Relaxed structures from a DFT study of the reaction P-O + NH3 → P-NH2 + H-O of one molecule with one P-O bond in phosphosilicate glass with one P to eight Si (modelled as Si32P4O74)

They can include metastable forms, forms that only their symmetry keeps from distorting, and reference structures, such as a clean host or a free molecule. Many lattices were held, and may come from another functional. Learned potentials proposed many of the starting structures, and made any amorphous part.

A cell of the film after the reaction (3 H, 1 N, 74 O, 4 P and 32 Si atoms), relaxed in r2SCAN+rVV10:
114
Lattice="11.4814 -0.0971 -0.2241 -0.0976 11.6864 0.1578 -0.2229 0.1594 11.5289" pbc="T T T"
H 9.22 0.662 -0.009
Si 3.487 8.427 0.089
O 7.887 3.443 0.284
Si 9.199 4.398 0.423
Si 0.376 3.175 0.69
O 2.926 9.7 0.865
N 9.261 0.774 1.007
O 4.718 7.891 1.036
O 7.266 7.853 0.968
O 2.231 0.45 1.071
P 6.016 7.059 1.061
O 1.195 4.517 1.191
O 7.941 10.156 1.231
H 8.518 1.412 1.294
O 5.364 0.994 1.409
O 0.286 8.133 1.506
O 10.376 10.281 1.526
H 10.761 1.588 1.659
O 9.425 4.879 1.934
O 0.044 2.303 2
Si 2.51 10.766 1.989
P 9.042 10.999 1.953
O 6.041 6.335 2.403
O 2.855 3.299 2.52
P 2.058 4.67 2.472
O 2.918 5.845 2.5
Si -0.05 9.366 2.495
O 1.267 10.223 2.832
Si 5.004 0.414 2.883
O 5.408 3.897 3.031
O 3.75 10.984 2.979
O 8.871 11.181 3.389
Si 9.225 5.041 3.53
Si 4.087 3.163 3.602
Si 6.144 5.219 3.588
O 10.838 8.746 3.64
O 1.047 4.587 3.663
O 6.198 11.412 3.688
O 4.436 1.619 3.815
O 7.668 4.857 3.886
O 9.661 6.494 4.045
O 10.111 3.9 4.242
Si 0.195 3.786 4.796
Si 10.54 7.64 4.759
O 0.538 2.21 4.917
O 3.571 3.947 4.922
O 5.414 5.762 4.92
Si 6.825 11.169 5.147
O 2.93 6.627 5.276
O 7.591 9.783 5.403
O 7.711 0.795 5.47
Si 3.959 5.413 5.554
O 0.389 7.073 5.589
O 9.772 8.388 5.951
O 10.253 0.669 6.088
O 1.913 9.053 6.058
Si 0.302 1.265 6.223
Si 1.851 7.435 6.176
O 5.507 11.121 6.15
O 1.117 11.639 6.233
O 0.523 4.434 6.25
Si 8.353 8.895 6.51
Si 8.803 1.188 6.572
O 8.809 2.786 6.736
O 7.455 7.579 6.809
O 4.703 8.774 6.853
Si 1.842 10.391 6.941
P 4.74 10.206 7.128
O 3.944 5.146 7.152
O 3.357 10.925 7.212
O 0.636 2.185 7.549
O 8.108 5.1 7.54
O 2.065 6.921 7.718
Si 0.48 3.805 7.756
O 8.607 9.715 7.877
O 8.443 0.566 8.025
Si 8.932 3.788 7.987
Si 7.674 6.571 8.036
O 10.527 4.047 8.245
Si 2.854 5.607 8.278
O 1.142 10.049 8.345
O 5.367 10.573 8.527
O 1.729 4.457 8.57
O 6.323 6.522 8.93
O 8.952 7.135 8.862
Si 8.914 10.921 8.912
O 10.509 11.149 9.108
O 8.201 3.164 9.302
O 3.788 5.865 9.591
Si 0.495 10.693 9.672
O 5.808 4.153 9.915
Si 5.364 5.696 9.915
O 1.54 0.212 10.027
Si 5.168 9.981 10.021
O 3.861 9.022 10.173
Si 6.998 3.169 10.382
Si 9.429 7.097 10.389
O 6.428 9.094 10.437
O 8.256 10.732 10.363
O 11.032 6.92 10.535
O 6.295 1.744 10.62
O 3.603 1.687 10.829
O 0.398 9.537 10.781
O 8.657 5.835 11.031
Si 2.053 1.276 11.125
O 1.068 2.564 11.126
O 9.053 8.471 11.122
O 4.982 11.184 11.068
Si 5.02 1.05 11.323
O 10.266 3.792 11.343
O 2.045 7.559 11.404
Si 7.753 9.423 11.35
O 5.613 6.169 11.475
Si 0.511 8.091 11.49

A cell of the film with the gas or its products, at a minimum along the reaction's path (3 H, 1 N, 74 O, 4 P and 32 Si atoms), relaxed in r2SCAN+rVV10:
114
Lattice="12.1253 0.0608 -0.2685 0.059 11.2453 0.1404 -0.2671 0.1407 11.6367" pbc="T T T"
O 10.099 8.429 -0.111
O 11.177 3.563 0.056
O 2.502 3.977 0.091
Si 11.081 7.183 0.103
O 3.116 10.416 0.188
Si 6.524 8.005 0.342
O 5.108 8.777 0.318
Si 9.15 9.666 0.353
O 7.22 1.991 0.622
O 5.473 0.083 0.676
O 7.703 9.041 0.725
Si 3.59 3.073 0.853
Si 4.487 10.114 0.965
O 0.965 0.137 1.309
O 6.377 6.78 1.379
O 9.725 10.413 1.642
O 2.856 1.91 1.692
O 11.078 6.68 1.651
O 4.388 4.027 1.881
Si 7.674 2.299 2.156
O 8.552 3.668 2.302
Si 1.631 1.132 2.402
O 4.257 9.884 2.536
O 1.739 6.518 2.631
O 8.605 1.161 2.796
O 0.488 2.122 2.944
O 6.304 2.56 3.014
Si 6.061 6.726 2.968
P 10.606 6.921 3.113
Si 9.272 10.907 3.109
Si 5.297 3.818 3.189
O 6.12 5.19 3.428
O 9.536 5.839 3.386
O 4.65 7.427 3.4
O 10.171 8.264 3.437
O 2.264 0.338 3.639
Si 9.29 4.237 3.622
O 7.247 7.537 3.691
O 8.034 10.089 3.715
O 10.747 3.6 3.844
P 1.22 5.951 3.855
Si 4.413 8.979 3.862
O 1.154 4.405 3.953
O 11.862 6.46 3.979
O 10.555 10.89 4.079
Si 0.16 3.11 4.156
O 4.343 3.593 4.473
Si 7.283 8.933 4.507
O 5.735 9.406 4.71
O 3.108 9.266 4.772
O 8.382 4.005 4.933
O 2.04 6.407 5.128
Si 2.314 10.652 5.086
O 0.793 10.324 5.486
Si 11.333 10.59 5.456
O 0.502 2.422 5.57
O 8.012 8.63 5.901
Si 4.562 3.874 6.048
O 3.019 0.202 6.126
O 10.984 0.662 6.21
O 6.103 4.244 6.326
Si 7.708 4.455 6.341
O 10.856 9.31 6.327
O 3.675 5.178 6.515
Si 11.822 1.974 6.612
P 2.222 5.759 6.574
O 8.113 6.004 6.564
O 4.011 2.593 6.824
O 1.153 4.847 6.947
Si 8.063 7.532 7.074
Si 3.863 1.032 7.207
O 10.786 3.075 7.163
O 5.332 0.419 7.413
O 8.263 3.518 7.536
O 2.367 7.038 7.451
O 6.716 7.708 7.919
Si 10.532 9.007 7.881
O 0.696 1.472 8.05
O 9.358 7.896 7.969
Si 9.62 3.082 8.278
O 7.756 11.231 8.411
O 10.19 10.388 8.636
O 3.141 0.957 8.658
O 11.783 8.402 8.7
Si 6.216 11.265 8.877
Si 2.865 7.197 9.018
O 4.403 7.548 8.967
O 9.529 1.672 9.063
Si 1.83 1.76 9.144
O 2.109 3.337 9.233
Si 5.854 8.179 9.168
O 5.763 9.783 9.339
Si 9.108 11.374 9.278
O 10.001 4.239 9.357
O 2.597 5.814 9.773
O 2.086 8.38 9.766
O 5.995 1.081 9.954
Si 1.769 4.53 10.248
O 0.173 4.885 10.214
H 7.587 5.406 10.233
Si 0.574 8.626 10.262
N 7.145 4.531 10.511
O 6.535 7.559 10.502
O 1.39 1.269 10.609
P 10.891 4.629 10.57
O 0.438 10.125 10.836
O 8.799 10.889 10.792
O 10.285 6.05 10.877
H 7.838 4.019 11.056
H 6.417 4.801 11.173
Si 5.654 1.524 11.469
O 4.406 2.568 11.461
O 0.165 7.625 11.48
Si 1.372 11.169 11.636

A cell of the film with the gas or its products, at a minimum along the reaction's path (3 H, 1 N, 74 O, 4 P and 32 Si atoms), relaxed in r2SCAN+rVV10:
114
Lattice="12.1253 0.0608 -0.2685 0.059 11.2453 0.1404 -0.2671 0.1407 11.6367" pbc="T T T"
Si 5.955 1.397 -0.112
O 10.159 8.444 -0.108
O 11.336 3.569 0.106
O 2.561 4.023 0.146
Si 11.143 7.206 0.15
O 3.195 10.448 0.218
Si 6.56 7.971 0.39
O 5.153 8.761 0.395
Si 9.193 9.659 0.376
O 7.242 2.068 0.639
O 5.56 0.073 0.719
O 7.755 9.005 0.73
Si 3.621 3.094 0.916
Si 4.551 10.119 1.015
O 1.036 0.116 1.363
O 6.426 6.758 1.441
O 2.876 1.941 1.749
O 11.131 6.753 1.712
O 9.765 10.382 1.683
O 4.44 4.034 1.938
Si 7.718 2.335 2.178
O 8.599 3.695 2.361
Si 1.674 1.13 2.455
O 4.304 9.909 2.586
O 1.801 6.509 2.661
O 8.642 1.167 2.775
O 0.507 2.094 2.993
Si 6.102 6.727 3.028
O 6.358 2.571 3.058
Si 9.302 10.917 3.133
P 10.672 6.945 3.184
Si 5.339 3.818 3.252
O 9.602 5.855 3.431
O 4.693 7.443 3.442
O 6.148 5.196 3.511
O 10.242 8.276 3.558
O 2.331 0.361 3.696
Si 9.351 4.255 3.675
O 7.288 7.545 3.743
O 8.062 10.104 3.742
O 10.803 3.609 3.882
P 1.286 5.937 3.884
Si 4.457 8.993 3.907
O 1.212 4.39 3.966
O 11.934 6.452 4.022
O 10.568 10.928 4.127
Si 0.21 3.106 4.192
O 4.377 3.563 4.525
Si 7.326 8.947 4.549
O 3.148 9.274 4.814
O 5.777 9.416 4.761
O 8.477 4.016 5.008
Si 2.351 10.657 5.13
O 2.116 6.374 5.156
O 0.821 10.331 5.491
Si 11.366 10.61 5.489
O 0.558 2.432 5.611
O 8.068 8.652 5.937
Si 4.623 3.846 6.1
O 3.032 0.192 6.195
O 11.049 0.677 6.263
O 6.176 4.183 6.318
Si 7.76 4.468 6.393
O 10.9 9.332 6.367
O 3.739 5.153 6.561
P 2.289 5.733 6.608
O 8.119 6.027 6.602
Si 11.875 1.999 6.655
O 4.089 2.563 6.889
O 1.218 4.822 6.979
Si 8.108 7.555 7.113
O 10.825 3.101 7.187
Si 3.895 1.006 7.272
O 5.342 0.345 7.491
O 2.417 7.018 7.478
O 8.313 3.575 7.638
Si 10.575 9.019 7.917
O 6.783 7.78 7.971
O 9.421 7.889 7.993
O 0.736 1.531 8.117
Si 9.693 3.105 8.333
O 7.794 11.299 8.457
O 3.172 0.96 8.723
O 11.825 8.424 8.744
O 10.212 10.393 8.675
Si 2.924 7.219 9.037
O 4.436 7.658 8.957
Si 6.264 11.269 8.952
O 9.597 1.689 9.104
Si 1.877 1.789 9.209
Si 5.91 8.189 9.228
O 2.203 3.36 9.301
H 6.593 4.09 9.304
Si 9.153 11.397 9.322
O 10.079 4.239 9.433
N 5.714 4.606 9.357
H 4.986 3.907 9.505
O 5.892 9.791 9.487
O 2.696 5.841 9.818
O 2.126 8.388 9.785
O 6.02 1.132 9.991
O 0.251 4.927 10.233
H 5.761 5.159 10.213
Si 1.847 4.569 10.295
Si 0.625 8.644 10.298
P 10.99 4.642 10.629
O 6.522 7.486 10.556
O 1.433 1.3 10.674
O 8.834 10.908 10.835
O 0.51 10.146 10.867
O 10.364 6.046 10.957
O 4.412 2.55 11.521
O 0.225 7.649 11.523
Si 1.439 11.183 11.68

A cell of the film with the gas or its products, at a minimum along the reaction's path (3 H, 1 N, 74 O, 4 P and 32 Si atoms), relaxed in r2SCAN+rVV10:
114
Lattice="12.1253 0.0608 -0.2685 0.059 11.2453 0.1404 -0.2671 0.1407 11.6367" pbc="T T T"
Si 5.87 1.259 -0.006
O 4.676 2.36 -0.025
O 3.151 10.337 0.074
O 2.433 3.795 0.174
Si 10.796 7.429 0.238
O 10.436 8.998 0.284
Si 6.67 8.061 0.418
O 5.204 8.743 0.521
Si 9.203 10 0.496
O 7.189 1.894 0.738
O 7.808 9.182 0.652
Si 3.57 3.003 0.978
Si 4.417 10.045 1.022
O 5.459 11.275 1.057
O 1.017 0.093 1.246
O 6.647 6.866 1.503
O 11.084 6.829 1.743
O 9.502 10.826 1.821
O 2.89 1.84 1.871
O 4.281 4.104 1.918
Si 7.546 2.372 2.264
O 8.391 3.77 2.321
Si 1.581 1.055 2.418
O 3.924 9.823 2.528
O 1.747 6.519 2.753
O 0.41 2.087 2.853
O 6.139 2.629 3.045
Si 6.119 6.78 3.028
O 8.425 1.362 3.158
Si 5.185 3.92 3.23
P 10.584 6.997 3.193
O 4.647 7.419 3.323
Si 9.113 11.111 3.341
O 9.493 5.91 3.414
O 6.089 5.236 3.473
Si 9.195 4.313 3.618
O 10.163 8.33 3.586
O 2.03 0.223 3.706
O 10.628 3.595 3.724
Si 4.251 8.917 3.817
O 1.032 4.358 3.928
P 1.162 5.903 3.919
O 7.184 7.606 3.907
O 7.929 10.178 3.88
Si 0.027 3.064 4.066
O 11.825 6.463 4.06
O 10.433 11.04 4.262
O 4.204 3.706 4.494
Si 7.103 9.049 4.633
O 5.535 9.492 4.641
O 2.937 9.068 4.742
O 8.34 4.095 4.977
Si 2.176 10.462 5.092
O 1.998 6.224 5.232
O 0.302 2.357 5.482
O 0.674 10.092 5.531
Si 11.248 10.508 5.548
Si 4.474 3.754 6.08
O 7.68 8.835 6.115
O 3.07 11.21 6.217
O 6.005 4.181 6.344
Si 7.585 4.569 6.336
O 10.591 9.251 6.323
O 11.139 0.488 6.453
O 7.816 6.155 6.479
Si 11.775 1.95 6.616
O 4.046 2.345 6.698
O 3.491 4.907 6.717
P 2.096 5.605 6.686
Si 3.868 0.803 7.14
O 10.57 2.91 7.1
O 0.944 4.789 7.065
Si 7.764 7.617 7.162
O 5.338 0.239 7.496
O 2.318 6.882 7.546
O 8.209 3.817 7.628
Si 10.337 8.955 7.886
O 0.785 1.768 7.992
O 6.408 7.662 8.014
O 9.138 7.853 8.008
H 11.373 5.495 8.078
Si 9.364 2.843 8.173
O 8.77 1.382 8.457
O 3.091 0.705 8.56
O 11.675 8.408 8.593
O 9.994 10.284 8.715
N 10.811 5.591 8.921
H 10.079 6.292 8.909
O 7.431 10.462 8.867
Si 1.927 1.67 9.097
Si 5.907 10.94 9.076
Si 2.668 6.976 9.16
O 2.549 3.147 9.328
O 4.246 7.085 9.311
Si 5.563 8.008 9.327
Si 8.809 11.179 9.296
O 5.102 9.57 9.414
O 9.934 3.27 9.644
O 1.928 8.223 9.821
O 2.094 5.664 9.855
O 5.828 0.834 10.115
O 0.191 3.792 10.102
P 10.894 4.444 10.057
Si 0.391 8.507 10.236
Si 1.764 4.176 10.285
O 1.369 1.132 10.505
O 6.492 7.592 10.572
O 0.403 9.995 10.856
O 8.881 11.206 10.908
O 9.18 6.91 11.274
O -0.199 7.452 11.319
O 10.608 4.825 11.446
H 9.227 5.936 11.368
Si 1.379 11.055 11.57

A cell of the film after the reaction (3 H, 1 N, 74 O, 4 P and 32 Si atoms), relaxed in r2SCAN+rVV10:
114
Lattice="12.1253 0.0608 -0.2685 0.059 11.2453 0.1404 -0.2671 0.1407 11.6367" pbc="T T T"
Si 5.875 1.26 -0.031
O 4.66 2.339 -0.026
Si 10.744 6.91 0.012
O 2.486 3.852 0.153
O 10.222 8.509 0.234
O 3.073 10.358 0.177
Si 6.527 7.996 0.479
O 5.082 8.713 0.469
Si 9.182 9.659 0.549
O 7.184 1.905 0.711
O 7.703 9.021 0.861
Si 3.567 3 0.977
Si 4.387 10.045 1.04
O 5.466 11.241 0.988
O 0.914 0.144 1.284
O 6.397 6.741 1.484
O 10.805 6.489 1.652
O 2.826 1.858 1.841
O 9.601 10.577 1.786
O 4.307 4.039 1.963
Si 7.577 2.317 2.244
Si 1.534 1.088 2.442
O 8.388 3.729 2.379
O 4.01 9.821 2.578
O 1.68 6.518 2.715
O 0.391 2.116 2.946
O 8.511 1.257 3.003
O 6.184 2.55 3.066
Si 6.019 6.714 3.059
P 10.45 6.91 3.084
Si 5.213 3.827 3.271
Si 9.172 10.994 3.262
O 4.577 7.381 3.434
O 10.076 8.284 3.362
O 6.055 5.182 3.549
O 9.376 5.883 3.567
O 2.039 0.234 3.691
Si 9.144 4.274 3.703
O 10.603 3.609 3.797
O 7.147 7.584 3.808
P 1.082 5.946 3.898
Si 4.26 8.916 3.884
O 7.951 10.15 3.873
O 1.008 4.396 3.985
O 11.733 6.478 3.971
Si 0.007 3.103 4.151
O 10.488 10.985 4.193
O 4.248 3.571 4.538
Si 7.128 8.998 4.594
O 5.565 9.45 4.698
O 2.944 9.129 4.796
O 8.299 3.991 5.061
Si 2.193 10.534 5.121
O 1.883 6.345 5.222
Si 11.248 10.573 5.545
O 0.277 2.443 5.59
O 0.701 10.223 5.624
O 7.751 8.728 6.046
Si 4.454 3.782 6.12
O 3.097 11.317 6.206
O 10.622 9.292 6.304
O 10.991 0.587 6.397
O 5.984 4.192 6.43
Si 7.58 4.501 6.428
O 3.495 5.03 6.6
O 7.882 6.08 6.569
Si 11.734 1.976 6.696
P 2.091 5.705 6.653
O 3.958 2.448 6.844
O 0.983 4.849 7.081
Si 3.847 0.873 7.185
Si 7.838 7.581 7.159
O 10.616 2.955 7.331
O 5.336 0.331 7.472
O 2.327 6.97 7.529
O 8.172 3.721 7.72
H 11.662 5.511 7.925
Si 10.388 9.009 7.873
O 0.769 1.648 8.022
O 6.507 7.687 8.046
O 9.205 7.885 7.995
Si 9.401 2.933 8.398
O 3.089 0.672 8.607
H 10.272 6.368 8.567
O 11.732 8.485 8.574
N 11.024 5.702 8.702
O 10.041 10.344 8.687
O 7.502 10.643 8.708
O 8.973 1.482 8.903
Si 5.975 11.032 9.021
Si 1.912 1.634 9.134
Si 2.693 7.047 9.146
O 2.537 3.117 9.318
O 4.275 7.194 9.268
Si 5.62 8.066 9.317
O 5.23 9.64 9.4
Si 8.868 11.166 9.385
O 9.896 3.654 9.799
O 2.205 5.673 9.793
O 1.939 8.256 9.856
P 11.026 4.714 9.961
O 5.875 0.898 10.079
O 0.229 3.867 10.077
Si 1.824 4.207 10.257
Si 0.385 8.527 10.265
O 1.345 1.145 10.553
H 8.461 7.234 10.559
O 6.512 7.621 10.599
O 9.173 6.601 10.719
O 0.352 10.009 10.909
O 8.8 10.863 10.955
O 10.985 5.297 11.342
O -0.182 7.439 11.285
Si 1.309 11.076 11.631

A cell of the film with the gas or its products, at a minimum along the reaction's path (3 H, 1 N, 74 O, 4 P and 32 Si atoms), relaxed in r2SCAN+rVV10:
114
Lattice="12.1253 0.0608 -0.2685 0.059 11.2453 0.1404 -0.2671 0.1407 11.6367" pbc="T T T"
O 9.942 8.22 -0.104
O 2.537 4.029 0.089
Si 11.047 7.061 0.07
Si 6.329 7.863 0.312
Si 9.012 9.478 0.342
O 3.076 10.448 0.342
O 4.956 8.706 0.362
O 7.164 1.994 0.624
O 7.557 8.853 0.669
O 5.555 11.246 0.815
Si 3.538 3.059 0.87
Si 4.467 10.079 1.041
O 0.855 0.158 1.292
O 6.184 6.65 1.362
O 10.969 6.459 1.597
O 9.566 10.269 1.622
O 2.729 1.954 1.72
O 4.365 3.968 1.915
Si 7.629 2.246 2.163
O 8.513 3.607 2.347
Si 1.533 1.121 2.406
O 1.696 6.433 2.633
O 4.348 9.87 2.63
O 8.559 1.08 2.758
O 0.376 2.07 3.011
Si 5.958 6.658 2.962
P 10.533 6.831 3.045
O 6.275 2.498 3.051
Si 9.196 10.814 3.094
Si 5.265 3.757 3.219
O 10.145 8.204 3.292
O 9.441 5.806 3.431
O 6.069 5.138 3.475
O 4.572 7.373 3.46
O 2.206 0.291 3.601
O 7.176 7.503 3.591
Si 9.205 4.204 3.674
O 7.967 10.036 3.773
O 10.673 3.595 3.901
P 1.149 5.889 3.852
O 11.783 6.394 3.941
Si 4.397 8.93 3.941
O 1.094 4.345 3.992
O 10.489 10.81 4.066
Si 0.075 3.067 4.224
O 4.305 3.533 4.503
Si 7.25 8.826 4.514
O 3.075 9.263 4.812
O 5.715 9.271 4.839
O 8.3 3.99 4.987
O 1.929 6.386 5.147
Si 2.267 10.652 5.081
Si 11.282 10.566 5.448
O 0.743 10.322 5.475
O 0.374 2.398 5.651
O 8.06 8.417 5.837
O 2.947 0.247 6.104
Si 4.508 3.857 6.068
O 10.902 0.617 6.22
O 6.014 4.343 6.352
Si 7.629 4.378 6.415
O 10.851 9.283 6.354
O 3.568 5.14 6.513
P 2.124 5.696 6.564
Si 11.68 1.944 6.692
O 1.063 4.726 6.844
O 8.17 5.877 6.775
O 4.024 2.577 6.874
Si 8.07 7.461 7.122
Si 3.776 1.022 7.241
O 10.59 3.007 7.233
O 5.208 0.329 7.471
O 8.047 3.298 7.538
H 11.875 5.176 7.505
O 2.155 6.899 7.535
H 10.251 5.669 7.672
O 6.736 7.746 7.939
Si 10.512 9.041 7.914
O 9.368 7.891 7.993
O 0.562 1.515 8.143
N 11.169 5.652 8.118
H 11.511 6.612 8.252
Si 9.417 3.023 8.383
O 7.685 11.198 8.395
O 4.3 7.778 8.634
O 10.146 10.412 8.65
O 3.006 0.993 8.655
O 11.752 8.411 8.759
Si 6.158 11.241 8.909
Si 2.897 7.138 9.013
Si 5.766 8.186 9.123
O 9.37 1.627 9.197
Si 1.733 1.853 9.192
O 2.106 3.415 9.213
O 9.591 4.323 9.322
Si 9.005 11.32 9.319
O 5.786 9.766 9.455
P 11.131 4.855 9.765
O 3.073 5.73 9.754
O 2.056 8.206 9.862
O 5.957 1.095 9.959
O 11.679 3.51 10.117
O 0.571 5.554 10.122
Si 1.919 4.659 10.234
Si 0.576 8.614 10.332
O 6.219 7.398 10.462
O 1.438 1.325 10.677
O 10.479 5.93 10.749
O 0.519 10.166 10.754
O 8.677 10.706 10.78
Si 5.61 1.478 11.494
O 4.338 2.485 11.508
O 0.084 7.783 11.631
Si 1.36 11.209 11.652

A cell of the film with the gas or its products, at a minimum along the reaction's path (3 H, 1 N, 74 O, 4 P and 32 Si atoms), relaxed in r2SCAN+rVV10:
114
Lattice="12.1253 0.0608 -0.2685 0.059 11.2453 0.1404 -0.2671 0.1407 11.6367" pbc="T T T"
O 11.269 3.516 0.137
O 2.455 3.97 0.1
Si 11.073 7.168 0.124
O 3.115 10.371 0.182
Si 6.491 7.917 0.338
O 5.086 8.709 0.392
Si 9.114 9.59 0.369
O 7.15 2.057 0.608
O 7.694 8.916 0.749
O 5.549 11.277 0.782
Si 3.506 3.045 0.887
Si 4.484 10.082 0.973
O 0.958 0.032 1.347
O 6.336 6.661 1.338
O 2.742 1.908 1.734
O 11.102 6.798 1.699
O 9.711 10.3 1.673
O 4.329 3.983 1.904
Si 7.638 2.304 2.148
Si 1.562 1.065 2.443
O 8.516 3.658 2.367
O 1.77 6.294 2.564
O 4.234 9.912 2.552
O 8.56 1.118 2.714
Si 6.002 6.674 2.927
O 0.361 1.985 2.993
O 6.271 2.528 3.022
Si 9.21 10.87 3.099
Si 5.248 3.772 3.203
P 10.644 6.906 3.175
O 9.576 5.809 3.348
O 4.599 7.413 3.325
O 6.036 5.16 3.461
O 7.197 7.503 3.619
O 10.225 8.214 3.634
O 2.225 0.311 3.694
Si 9.261 4.239 3.681
O 7.951 10.061 3.674
P 1.246 5.792 3.813
Si 4.366 8.947 3.841
O 10.681 3.529 3.92
O 1.111 4.259 3.964
O 11.927 6.385 3.964
O 10.45 10.871 4.123
Si 0.08 2.997 4.2
O 4.295 3.507 4.479
Si 7.232 8.882 4.463
O 3.045 9.201 4.743
O 5.683 9.332 4.716
O 8.332 4.094 4.985
O 2.11 6.251 5.064
Si 2.239 10.572 5.103
O 0.706 10.231 5.461
Si 11.252 10.519 5.474
O 0.435 2.332 5.621
O 8.003 8.568 5.829
Si 4.538 3.746 6.055
H 10.83 6.746 6.176
O 10.935 0.577 6.26
O 2.981 11.313 6.335
O 6.087 3.992 6.366
Si 7.644 4.457 6.404
O 10.772 9.255 6.372
O 3.758 5.124 6.527
H 11.531 5.31 6.501
P 2.291 5.655 6.529
N 10.642 5.811 6.54
Si 11.786 1.87 6.675
O 7.71 6.036 6.715
O 3.868 2.505 6.805
O 1.268 4.688 6.899
Si 7.894 7.588 7.094
Si 3.773 0.95 7.229
O 10.79 2.971 7.292
O 5.267 0.39 7.422
O 2.348 6.95 7.39
H 10.454 5.94 7.534
O 8.271 3.575 7.608
O 6.577 8.044 7.876
Si 10.405 8.985 7.923
O 9.198 7.905 8.005
O 0.685 1.352 8.086
Si 9.587 3.045 8.357
O 7.646 11.137 8.474
O 3.114 0.9 8.712
O 11.64 8.351 8.747
O 10.099 10.374 8.675
Si 6.107 11.273 8.926
Si 2.8 7.148 8.97
O 4.328 7.544 8.96
O 9.386 1.636 9.118
Si 1.794 1.695 9.19
Si 5.729 8.269 9.197
O 2.044 3.278 9.258
Si 8.998 11.331 9.33
O 9.96 4.165 9.479
O 5.556 9.856 9.491
O 2.549 5.768 9.734
O 1.986 8.334 9.668
O 5.946 1.167 9.941
O 0.13 4.865 10.213
Si 0.508 8.585 10.248
Si 1.725 4.495 10.252
O 6.464 7.561 10.458
O 1.355 1.226 10.663
P 10.892 4.577 10.653
O 0.422 10.081 10.836
O 8.709 10.851 10.849
O 10.271 5.983 10.985
Si 5.601 1.526 11.483
O 4.306 2.508 11.499
O 0.156 7.581 11.478
O 9.823 8.542 11.478
Si 1.358 11.105 11.661

A cell of the film with the gas or its products, at a minimum along the reaction's path (3 H, 1 N, 74 O, 4 P and 32 Si atoms), relaxed in r2SCAN+rVV10:
114
Lattice="12.1253 0.0608 -0.2685 0.059 11.2453 0.1404 -0.2671 0.1407 11.6367" pbc="T T T"
O 2.761 4.122 0.003
Si 11.149 7.135 0.045
Si 6.302 7.811 0.284
Si 9.004 9.444 0.327
O 4.957 8.694 0.392
O 3.179 10.568 0.399
O 7.191 2.034 0.631
O 7.584 8.735 0.627
O 5.71 11.196 0.786
Si 3.606 3.071 0.864
Si 4.559 10.1 1.062
O 0.895 0.2 1.279
O 6.14 6.583 1.315
O 11.056 6.537 1.564
O 9.515 10.25 1.615
O 2.653 2.101 1.719
O 4.467 3.954 1.891
Si 7.661 2.266 2.17
O 8.535 3.633 2.33
Si 1.542 1.164 2.415
O 1.722 6.353 2.564
O 4.473 9.909 2.656
O 8.579 1.086 2.75
Si 5.952 6.653 2.921
P 10.59 6.875 3.01
O 0.36 2.021 3.104
O 6.327 2.507 3.092
Si 9.2 10.818 3.094
Si 5.304 3.757 3.235
O 9.479 5.853 3.337
O 10.21 8.244 3.287
O 4.578 7.385 3.427
O 6.072 5.157 3.498
O 7.184 7.536 3.473
O 2.304 0.325 3.552
Si 9.221 4.267 3.642
P 1.177 5.861 3.808
O 7.99 10.045 3.815
O 10.669 3.633 3.9
O 11.822 6.4 3.9
Si 4.448 8.934 3.944
O 1.104 4.323 3.996
O 10.504 10.845 4.049
Si 0.058 3.075 4.274
O 4.286 3.521 4.472
Si 7.288 8.787 4.49
O 3.107 9.283 4.778
O 8.296 4.128 4.944
O 5.758 9.207 4.878
Si 2.308 10.68 5.032
O 1.967 6.391 5.078
O 0.771 10.389 5.394
Si 11.317 10.604 5.42
O 0.318 2.474 5.734
O 8.125 8.276 5.76
Si 4.472 3.854 6.039
O 2.97 0.249 6.081
O 10.928 0.621 6.237
O 5.975 4.348 6.3
O 10.926 9.299 6.309
Si 7.59 4.37 6.381
O 3.518 5.114 6.492
P 2.096 5.739 6.523
Si 11.627 1.976 6.763
O 0.988 4.849 6.846
O 4.018 2.573 6.861
O 8.052 5.837 6.925
Si 8.134 7.44 7.121
Si 3.782 1.02 7.228
O 10.505 2.971 7.34
O 7.987 3.175 7.381
O 2.213 6.98 7.443
O 5.212 0.332 7.478
H 11.533 5.206 7.521
O 9.504 7.825 7.906
Si 10.62 9.011 7.866
O 6.91 7.949 8.004
O 0.546 1.566 8.193
H 10.521 6.385 8.214
N 10.911 5.454 8.295
Si 9.253 2.945 8.403
O 4.389 7.872 8.448
O 7.673 11.111 8.358
O 2.998 0.981 8.636
O 10.144 10.325 8.64
O 11.885 8.463 8.712
Si 3.006 7.211 8.877
Si 6.167 11.254 8.912
Si 5.802 8.263 9.097
O 9.351 1.522 9.163
Si 1.761 1.878 9.186
O 2.187 3.436 9.165
Si 8.992 11.228 9.287
H 8.49 4.8 9.367
O 5.747 9.817 9.531
O 8.921 3.975 9.617
O 3.284 5.78 9.572
P 11.484 5.055 9.754
O 2.184 8.209 9.826
O 6.021 1.142 9.936
O 11.567 3.628 10.077
Si 2.2 4.712 10.139
O 0.828 5.604 10.111
Si 0.702 8.661 10.275
O 6.132 7.377 10.414
O 1.498 1.408 10.698
O 10.641 5.983 10.722
O 0.691 10.213 10.711
O 8.633 10.652 10.756
Si 5.683 1.465 11.488
O 4.354 2.393 11.536
O 9.744 8.391 11.499
O 0.183 7.85 11.583
Si 1.452 11.273 11.657
